Relaxed crystal structures

Cs2AgAs (Cmcm), relaxed in r2SCAN:
{"group": "Cmcm", "cell": {"a": 11.178, "b": 8.188, "c": 6.464}, "sites": [["Cs", "8g", 0.3301, 0.1469, 0.25], ["Ag", "4a", 0, 0, 0], ["As", "4c", 0, 0.2395, 0.25]]}

CsPtAg (P63/mmc), relaxed in r2SCAN:
{"group": "P6_3/mmc", "cell": {"a": 4.516, "c": 10.751}, "sites": [["Cs", "2a", 0, 0, 0], ["Ag", "2c", "1/3", "2/3", 0.25], ["Pt", "2d", "1/3", "2/3", 0.75]]}

CsAgPtTe2 (P2/m), relaxed in r2SCAN:
{"group": "P2/m", "cell": {"a": 5.017, "b": 3.982, "c": 7.96, "beta": 95.6}, "sites": [["Cs", "1h", 0.5, 0.5, 0.5], ["Pt", "1b", 0, 0.5, 0], ["Ag", "1d", 0.5, 0, 0], ["Te", "2m", 0.9594, 0, 0.2172]]}

Cs3AgPt2Te4 (Immm), relaxed in r2SCAN:
{"group": "Immm", "cell": {"a": 4.026, "b": 8.261, "c": 20.997}, "sites": [["Cs", "2a", 0, 0, 0], ["Cs", "4i", 0, 0, 0.2234], ["Ag", "2c", 0.5, 0.5, 0], ["Pt", "4j", 0.5, 0, 0.3871], ["Te", "8l", 0, 0.211, 0.3854]]}

Cs3AgPt2Te4 (C2/m), relaxed in r2SCAN:
{"group": "C2/m", "cell": {"a": 21.051, "b": 8.271, "c": 4.027, "beta": 96.07}, "sites": [["Cs", "2a", 0, 0, 0], ["Ag", "2d", 0, 0.5, 0.5], ["Cs", "4i", 0.2242, 0, 0.1287], ["Pt", "4i", 0.3882, 0, 0.9364], ["Te", "8j", 0.3848, 0.2106, 0.4366]]}

CsAgPdTe2 (P2/m), relaxed in r2SCAN:
{"group": "P2/m", "cell": {"a": 4.912, "b": 4.012, "c": 8.029, "beta": 94.8}, "sites": [["Cs", "1h", 0.5, 0.5, 0.5], ["Pd", "1b", 0, 0.5, 0], ["Ag", "1d", 0.5, 0, 0], ["Te", "2m", 0.962, 0, 0.2169]]}

CsAgPtTe2 (P2/m), relaxed in r2SCAN:
{"group": "P2/m", "cell": {"a": 10.248, "b": 3.99, "c": 8.775, "beta": 110.94}, "sites": [["Cs", "1g", 0.5, 0, 0.5], ["Cs", "1f", 0, 0.5, 0.5], ["Pt", "1b", 0, 0.5, 0], ["Pt", "1d", 0.5, 0, 0], ["Ag", "2n", 0.2903, 0.5, 0.0575], ["Te", "2m", 0.1334, 0, 0.1914], ["Te", "2n", 0.6111, 0.5, 0.2062]]}

CsPdAgAs2 (P21/m), relaxed in r2SCAN:
{"group": "P2_1/m", "cell": {"a": 5.956, "b": 6.032, "c": 8.535, "beta": 96.63}, "sites": [["Cs", "2e", 0.7411, 0.25, 0.4113], ["Pd", "2e", 0.8988, 0.25, 1.0182], ["Ag", "2b", 0.5, 0, 0], ["As", "4f", 0.1994, 0.0452, 0.1932]]}

CsAgCl3 (I4/mcm), relaxed in r2SCAN:
{"group": "I4/mcm", "cell": {"a": 7.395, "c": 10.164}, "sites": [["Cs", "4a", 0, 0, 0.25], ["Ag", "4d", 0, 0.5, 0], ["Cl", "4b", 0, 0.5, 0.25], ["Cl", "8h", 0.2328, 0.7328, 0]]}

CsAg2TaTe4 (P2), relaxed in r2SCAN:
{"group": "P2", "cell": {"a": 6.402, "b": 6.402, "c": 8.461, "beta": 110.58}, "sites": [["Cs", "1d", 0.5, 0.75, 0.5], ["Ta", "1a", 0, 0.0157, 0], ["Ag", "1a", 0, 0.5163, 0], ["Ag", "1c", 0.5, 0.0163, 0], ["Te", "2e", 0.3263, 0.2463, 0.2038], ["Te", "2e", 0.8639, 0.7836, 0.2045]]}
